Relaxed structures from a DFT study of interstitial B at the (103)[010] symmetric tilt grain boundary in C11b MoSi2

They can include metastable forms and reference structures, such as a clean host or a free molecule. Learned potentials proposed many of the starting structures, and made any amorphous part.

A slab (BMo60Si120), relaxed in r2SCAN with the first 15 atoms held:
181
Lattice="8.0044 6.1925 0 -8.0044 6.1925 0 0 0 35.27" pbc="T T F"
Si -2.403 2.334 18.648
Si 0.799 2.334 18.648
Mo -4.004 4.343 18.646
Mo -0.802 4.343 18.646
Mo 2.4 4.343 18.646
Mo 5.601 4.343 18.646
Si -5.604 6.364 18.648
Si -2.403 6.364 18.648
Si 0.799 6.364 18.648
Si 4 6.364 18.648
Si 7.202 6.364 18.648
Si -4.004 8.526 18.648
Si -0.802 8.526 18.648
Si 2.4 8.526 18.648
Mo 0.799 10.535 18.646
Si -2.4 3.868 6.498
Si 0.802 3.868 6.498
Si 4.003 3.868 6.498
Si -0.799 10.06 6.498
Si 2.403 10.06 6.498
Mo -0.796 1.835 6.614
Si -7.204 6.069 6.579
Si -4.002 6.069 6.579
Si -0.8 6.069 6.58
Si 2.402 6.069 6.579
Si 5.604 6.069 6.58
Mo -5.599 8.028 6.614
Mo -2.397 8.028 6.614
Mo 0.805 8.028 6.614
Mo 4.007 8.028 6.614
Si -2.4 2.272 8.515
Si 0.802 2.272 8.515
Mo -4.003 4.356 8.53
Mo -0.801 4.356 8.53
Mo 2.401 4.356 8.53
Mo 5.603 4.356 8.53
Si -5.602 6.414 8.542
Si -2.4 6.414 8.542
Si 0.802 6.414 8.542
Si 4.003 6.414 8.542
Si 7.205 6.414 8.542
Si -4 8.464 8.515
Si -0.799 8.464 8.515
Si 2.403 8.464 8.515
Mo 0.8 10.549 8.53
Si -5.602 4.769 10.542
Si -2.401 4.769 10.542
Si 0.801 4.769 10.542
Si 4.003 4.769 10.542
Si -0.8 10.961 10.542
Mo 0.801 0.632 10.582
Si -0.8 2.69 10.565
Si 2.402 2.69 10.565
Mo -4.002 6.824 10.582
Mo -0.8 6.824 10.582
Mo 2.402 6.824 10.582
Mo 5.603 6.824 10.582
Si -2.401 8.882 10.565
Si 0.801 8.882 10.565
Si 4.003 8.882 10.565
Si -0.8 1.048 12.57
Mo -2.401 3.105 12.588
Mo 0.801 3.105 12.588
Mo 4.003 3.105 12.588
Si -4.002 5.161 12.594
Si -0.8 5.161 12.594
Si 2.402 5.161 12.594
Si 5.603 5.161 12.594
Si -5.603 7.241 12.57
Si -2.401 7.241 12.57
Si 0.801 7.241 12.571
Si 4.003 7.241 12.57
Mo -0.8 9.297 12.588
Mo 2.401 9.297 12.588
Si 0.801 11.354 12.594
Si 0.8 1.443 14.617
Si -4.002 3.528 14.591
Si -0.8 3.528 14.59
Si 2.402 3.528 14.59
Mo -5.603 5.584 14.613
Mo -2.401 5.584 14.613
Mo 0.801 5.584 14.613
Mo 4.002 5.584 14.613
Mo 7.204 5.584 14.613
Si -4.002 7.635 14.617
Si -0.801 7.635 14.617
Si 2.401 7.635 14.617
Si 5.603 7.635 14.617
Si -2.401 9.72 14.591
Si 0.801 9.72 14.591
Mo -0.799 1.863 16.63
Mo 2.402 1.863 16.629
Si -2.402 3.92 16.628
Si 0.8 3.92 16.628
Si 4.002 3.92 16.627
Si -7.204 5.997 16.629
Si -4.002 5.997 16.629
Si -0.801 5.997 16.629
Si 2.401 5.997 16.629
Si 5.603 5.997 16.629
Mo -2.401 8.056 16.629
Mo 0.801 8.055 16.63
Mo 4.003 8.056 16.629
Si -0.8 10.112 16.628
Si 2.401 10.112 16.628
Mo -0.805 1.862 20.659
Mo 2.397 1.863 20.658
Si -2.403 3.92 20.67
Si 0.797 3.919 20.67
Si 3.998 3.919 20.67
Si -7.207 5.997 20.67
Si -4.005 5.996 20.669
Si -0.803 5.998 20.669
Si 2.398 5.998 20.669
Si 5.599 5.996 20.668
Mo -2.405 8.055 20.659
Mo 0.796 8.055 20.661
Mo 3.997 8.055 20.659
Si -0.804 10.113 20.671
Si 2.398 10.113 20.671
Si 0.798 1.44 22.686
Si -4 3.526 22.705
Si -0.802 3.524 22.706
Si 2.396 3.524 22.706
Mo -5.603 5.585 22.678
Mo -2.403 5.585 22.68
Mo 0.797 5.586 22.681
Mo 3.998 5.585 22.68
Mo 7.197 5.585 22.678
Si -4.007 7.634 22.685
Si -0.803 7.638 22.683
Si 2.398 7.638 22.683
Si 5.602 7.634 22.685
Si -2.409 9.718 22.705
Si 0.797 9.722 22.707
Si -0.799 1.056 24.737
Mo -2.401 3.107 24.69
Mo 0.798 3.11 24.692
Mo 3.996 3.107 24.69
Si -4.005 5.172 24.706
Si -0.801 5.168 24.706
Si 2.396 5.168 24.705
Si 5.599 5.172 24.705
Si -5.611 7.247 24.739
Si -2.401 7.25 24.727
Si 0.798 7.249 24.732
Si 3.996 7.251 24.727
Mo -0.807 9.309 24.691
Mo 2.402 9.309 24.692
Si 0.797 11.366 24.708
Mo 0.795 0.637 26.726
Si -2.395 4.748 26.742
Si 3.991 4.749 26.739
Mo -3.993 6.824 26.737
Mo -0.8 6.844 26.734
Mo 2.395 6.843 26.733
Mo 5.59 6.824 26.736
Si -2.433 8.873 26.741
Si 0.798 8.916 26.716
Si 4.026 8.873 26.742
Si -0.788 2.688 26.762
Si 2.384 2.687 26.761
Si -5.581 4.764 26.766
Si 0.799 4.755 26.758
Si -0.83 10.955 26.764
Mo 0.797 10.593 28.642
Mo -3.964 4.292 28.669
Mo -0.832 4.342 28.656
Mo 2.431 4.343 28.656
Si -0.782 8.578 28.667
Si 2.366 8.579 28.671
Mo -2.448 10.483 28.666
Si -2.353 2.311 28.79
Si 0.798 2.446 28.834
Si 0.802 6.35 28.762
Si -2.436 6.358 28.784
Si 4.036 6.361 28.782
Si -4.059 8.502 28.791
Si 6.901 6.291 28.947
Si -5.302 6.297 28.957
B -7.207 6.709 29.075

A slab (BMo60Si120), relaxed in r2SCAN with the first 15 atoms held:
181
Lattice="8.0044 6.1925 0 -8.0044 6.1925 0 0 0 35.27" pbc="T T F"
Si -2.403 2.334 18.648
Si 0.799 2.334 18.648
Mo -4.004 4.343 18.646
Mo -0.802 4.343 18.646
Mo 2.4 4.343 18.646
Mo 5.601 4.343 18.646
Si -5.604 6.364 18.648
Si -2.403 6.364 18.648
Si 0.799 6.364 18.648
Si 4 6.364 18.648
Si 7.202 6.364 18.648
Si -4.004 8.526 18.648
Si -0.802 8.526 18.648
Si 2.4 8.526 18.648
Mo 0.799 10.535 18.646
Si -2.4 3.864 6.496
Si 0.802 3.864 6.496
Si 4.003 3.864 6.496
Si -0.799 10.057 6.496
Si 2.403 10.057 6.496
Mo -0.796 1.832 6.612
Si -7.203 6.065 6.577
Si -4.002 6.066 6.577
Si -0.8 6.066 6.577
Si 2.402 6.065 6.577
Si 5.604 6.066 6.578
Mo -5.599 8.024 6.612
Mo -2.397 8.024 6.612
Mo 0.805 8.024 6.612
Mo 4.007 8.024 6.612
Si -2.399 2.268 8.513
Si 0.802 2.268 8.513
Mo -4.003 4.353 8.529
Mo -0.801 4.353 8.529
Mo 2.401 4.353 8.529
Mo 5.603 4.353 8.529
Si -5.602 6.41 8.54
Si -2.4 6.41 8.54
Si 0.802 6.41 8.54
Si 4.003 6.41 8.54
Si 7.205 6.41 8.54
Si -4 8.461 8.513
Si -0.798 8.461 8.513
Si 2.403 8.461 8.513
Mo 0.8 10.546 8.529
Si -5.602 4.765 10.54
Si -2.401 4.766 10.54
Si 0.801 4.765 10.54
Si 4.003 4.766 10.54
Si -0.8 10.958 10.54
Mo 0.801 0.629 10.581
Si -0.8 2.686 10.563
Si 2.402 2.686 10.563
Mo -4.002 6.821 10.581
Mo -0.8 6.821 10.581
Mo 2.402 6.821 10.581
Mo 5.604 6.821 10.581
Si -2.401 8.879 10.563
Si 0.801 8.879 10.563
Si 4.003 8.879 10.563
Si -0.8 1.046 12.569
Mo -2.401 3.102 12.587
Mo 0.801 3.102 12.587
Mo 4.003 3.102 12.587
Si -4.002 5.159 12.593
Si -0.8 5.159 12.592
Si 2.402 5.159 12.593
Si 5.603 5.159 12.593
Si -5.602 7.238 12.569
Si -2.401 7.238 12.569
Si 0.801 7.238 12.569
Si 4.003 7.238 12.569
Mo -0.8 9.295 12.587
Mo 2.402 9.295 12.587
Si 0.801 11.351 12.592
Si 0.8 1.441 14.615
Si -4.002 3.526 14.589
Si -0.8 3.526 14.589
Si 2.402 3.526 14.589
Mo -5.603 5.583 14.613
Mo -2.401 5.583 14.612
Mo 0.801 5.582 14.612
Mo 4.002 5.582 14.612
Mo 7.204 5.582 14.612
Si -4.002 7.633 14.615
Si -0.8 7.633 14.615
Si 2.401 7.633 14.615
Si 5.603 7.633 14.615
Si -2.401 9.718 14.589
Si 0.801 9.718 14.589
Mo -0.799 1.862 16.629
Mo 2.402 1.862 16.631
Si -2.402 3.918 16.625
Si 0.8 3.918 16.625
Si 4.002 3.918 16.625
Si -7.204 5.996 16.627
Si -4.002 5.996 16.626
Si -0.8 5.996 16.627
Si 2.401 5.996 16.627
Si 5.603 5.996 16.627
Mo -2.4 8.055 16.629
Mo 0.802 8.055 16.629
Mo 4.003 8.055 16.63
Si -0.8 10.11 16.625
Si 2.401 10.11 16.625
Mo -0.805 1.863 20.663
Mo 2.397 1.862 20.665
Si -2.407 3.921 20.666
Si 0.796 3.921 20.666
Si 4.001 3.921 20.666
Si -7.206 5.998 20.667
Si -4.006 5.998 20.668
Si -0.804 5.998 20.668
Si 2.398 5.998 20.669
Si 5.601 5.998 20.668
Mo -2.406 8.055 20.663
Mo 0.796 8.054 20.664
Mo 3.998 8.054 20.664
Si -0.801 10.113 20.666
Si 2.398 10.111 20.668
Si 0.792 1.442 22.678
Si -4.004 3.522 22.703
Si -0.816 3.529 22.697
Si 2.398 3.528 22.693
Mo -5.606 5.584 22.688
Mo -2.407 5.586 22.687
Mo 0.795 5.581 22.687
Mo 4.002 5.581 22.687
Mo 7.204 5.586 22.687
Si -4 7.635 22.678
Si -0.805 7.633 22.685
Si 2.398 7.63 22.685
Si 5.602 7.633 22.685
Si -2.392 9.722 22.697
Si 0.796 9.714 22.703
Mo -2.408 3.105 24.692
Mo 0.79 3.111 24.683
Mo 4.006 3.111 24.683
Si -4.006 5.165 24.709
Si -0.81 5.169 24.71
Si 2.398 5.178 24.697
Si 5.607 5.169 24.71
Si -5.606 7.244 24.709
Si 0.787 7.237 24.741
Si 4.01 7.237 24.741
Mo -0.8 9.298 24.692
Mo 2.398 9.296 24.692
Si 0.798 11.358 24.709
Si -0.797 1.048 24.75
Si -2.411 7.24 24.75
Si 2.398 2.818 26.577
Si -0.796 2.718 26.719
Mo 2.398 6.797 26.737
Si -2.413 8.911 26.718
Si 0.823 8.864 26.729
Si 3.973 8.863 26.73
Si -0.779 10.951 26.75
Mo 0.83 0.65 26.757
Si -5.606 4.73 26.754
Si -2.428 4.758 26.75
Si 0.775 4.756 26.769
Si 4.022 4.757 26.769
Mo -4.036 6.843 26.757
Mo -0.826 6.834 26.774
Mo 5.623 6.833 26.773
B -5.606 7.999 28.351
Si -2.425 2.378 28.649
Mo 2.398 4.187 28.631
Si -0.785 8.573 28.647
Mo -4.021 4.27 28.653
Mo -0.842 4.353 28.654
Mo -2.366 10.547 28.653
Mo 0.813 10.462 28.654
Si -2.532 6.307 28.846
Si 0.889 6.268 28.829
Si 3.91 6.269 28.828
Si 7.33 6.307 28.847
Si 2.396 8.457 28.756
Si 0.443 2.292 28.873
Si -3.65 8.485 28.873
Si -5.605 6.116 28.953

A slab (BMo60Si120), relaxed in r2SCAN with the first 15 atoms held:
181
Lattice="8.0044 6.1925 0 -8.0044 6.1925 0 0 0 35.27" pbc="T T F"
Si -2.403 2.334 18.648
Si 0.799 2.334 18.648
Mo -4.004 4.343 18.646
Mo -0.802 4.343 18.646
Mo 2.4 4.343 18.646
Mo 5.601 4.343 18.646
Si -5.604 6.364 18.648
Si -2.403 6.364 18.648
Si 0.799 6.364 18.648
Si 4 6.364 18.648
Si 7.202 6.364 18.648
Si -4.004 8.526 18.648
Si -0.802 8.526 18.648
Si 2.4 8.526 18.648
Mo 0.799 10.535 18.646
B 2.402 4.226 6.195
Si 0.503 3.808 6.326
Si 4.307 3.815 6.314
Si 2.403 6.155 6.436
Si -2.366 3.879 6.49
Si -0.749 6.023 6.484
Si 5.55 6.021 6.481
Si -0.83 10.068 6.488
Si 2.406 10.059 6.509
Mo -0.844 1.808 6.606
Mo 2.402 1.918 6.63
Si -7.183 6.095 6.604
Si -4.033 6.097 6.6
Mo -2.359 8.002 6.603
Mo 0.774 8.051 6.616
Mo 4.035 8.053 6.616
Si -2.408 2.268 8.533
Si 0.775 2.281 8.508
Mo -0.81 4.343 8.534
Mo 2.4 4.347 8.546
Mo -4.005 4.362 8.538
Si -2.374 6.391 8.531
Si 0.818 6.399 8.511
Si 3.989 6.398 8.512
Si 7.176 6.391 8.532
Si -3.976 8.475 8.507
Si -0.79 8.459 8.53
Si 2.403 8.466 8.515
Mo -2.388 10.535 8.533
Mo 0.805 10.555 8.537
Si -5.602 6.434 8.556
Si -5.602 4.767 10.541
Si -2.404 4.769 10.546
Si 0.807 4.766 10.535
Si 3.998 4.766 10.533
Si -0.796 10.961 10.545
Mo 0.797 0.635 10.581
Si -0.8 2.69 10.565
Si 2.402 2.692 10.562
Mo -3.998 6.828 10.581
Mo -0.796 6.819 10.582
Mo 2.402 6.821 10.58
Mo 5.601 6.819 10.582
Si -2.4 8.883 10.564
Si 0.804 8.879 10.564
Si 4.001 8.879 10.565
Si -0.805 1.047 12.569
Mo -2.402 3.103 12.591
Mo 0.797 3.104 12.593
Mo 4.007 3.103 12.593
Si -4.002 5.162 12.592
Si -0.797 5.158 12.59
Si 2.402 5.156 12.589
Si 5.601 5.158 12.59
Si -5.602 7.243 12.568
Si -2.395 7.24 12.569
Si 0.803 7.238 12.568
Si 4.001 7.238 12.568
Mo -0.798 9.296 12.591
Mo 2.402 9.297 12.59
Si 0.801 11.355 12.592
Si 0.8 1.442 14.614
Si -4.002 3.527 14.589
Si -0.801 3.526 14.59
Si 2.402 3.525 14.588
Mo -5.603 5.584 14.613
Mo -2.401 5.583 14.614
Mo 0.801 5.583 14.614
Mo 4.003 5.583 14.614
Mo 7.204 5.583 14.614
Si -4.001 7.634 14.614
Si -0.799 7.633 14.615
Si 2.402 7.634 14.615
Si 5.603 7.633 14.615
Si -2.4 9.718 14.59
Si 0.801 9.719 14.589
Mo -0.8 1.862 16.631
Mo 2.403 1.862 16.633
Si -2.401 3.918 16.625
Si 0.8 3.918 16.625
Si 4.003 3.918 16.625
Si -7.205 5.996 16.627
Si -4.001 5.996 16.626
Si -0.8 5.996 16.626
Si 2.402 5.996 16.626
Si 5.603 5.996 16.626
Mo -2.399 8.055 16.631
Mo 0.802 8.055 16.632
Mo 4.004 8.055 16.632
Si -0.8 10.11 16.625
Si 2.401 10.111 16.625
Mo -0.805 1.863 20.661
Mo 2.396 1.863 20.662
Si -2.405 3.921 20.668
Si 0.797 3.921 20.668
Si 3.999 3.921 20.668
Si -7.207 5.998 20.668
Si -4.006 5.998 20.668
Si -0.804 5.998 20.668
Si 2.398 5.998 20.668
Si 5.6 5.998 20.668
Mo -2.406 8.055 20.661
Mo 0.795 8.055 20.662
Mo 3.997 8.056 20.662
Si -0.804 10.113 20.668
Si 2.398 10.113 20.668
Si 0.797 1.443 22.681
Si -4.006 3.526 22.704
Si -0.804 3.526 22.704
Si 2.398 3.526 22.704
Mo -5.607 5.585 22.684
Mo -2.405 5.585 22.683
Mo 0.797 5.585 22.684
Mo 3.999 5.585 22.684
Mo 7.2 5.585 22.683
Si -4.006 7.636 22.682
Si -0.804 7.636 22.682
Si 2.398 7.636 22.682
Si 5.6 7.636 22.682
Si -2.405 9.718 22.704
Si 0.797 9.718 22.704
Si -0.804 1.056 24.731
Mo -2.405 3.111 24.691
Mo 0.797 3.111 24.691
Mo 3.999 3.111 24.691
Si -4.006 5.17 24.706
Si -0.804 5.17 24.706
Si 2.398 5.17 24.706
Si 5.6 5.17 24.706
Si -5.606 7.248 24.731
Si -2.405 7.248 24.731
Si 0.797 7.248 24.731
Si 3.999 7.248 24.731
Mo -0.804 9.303 24.691
Mo 2.398 9.303 24.691
Si 0.797 11.362 24.706
Mo 0.796 0.643 26.742
Si -0.803 2.701 26.732
Si 2.398 2.701 26.732
Mo -4.006 6.836 26.742
Mo -0.805 6.836 26.742
Mo 2.397 6.836 26.742
Mo 5.599 6.836 26.742
Si -2.404 8.894 26.732
Si 0.798 8.893 26.732
Si 3.999 8.894 26.732
Si -5.605 4.751 26.758
Si -2.403 4.751 26.758
Si 0.798 4.751 26.758
Si 4 4.751 26.758
Si -0.802 10.944 26.758
Si -2.405 2.356 28.693
Si 0.797 2.356 28.694
Mo -4.002 4.316 28.659
Mo -0.8 4.316 28.659
Mo 2.402 4.316 28.659
Si -4.005 8.549 28.693
Si -0.804 8.548 28.694
Si 2.398 8.548 28.694
Mo -2.401 10.508 28.659
Mo 0.801 10.508 28.659
Si -5.606 6.348 28.775
Si -2.404 6.348 28.775
Si 0.798 6.348 28.775
Si 3.999 6.348 28.775
Si 7.202 6.348 28.775
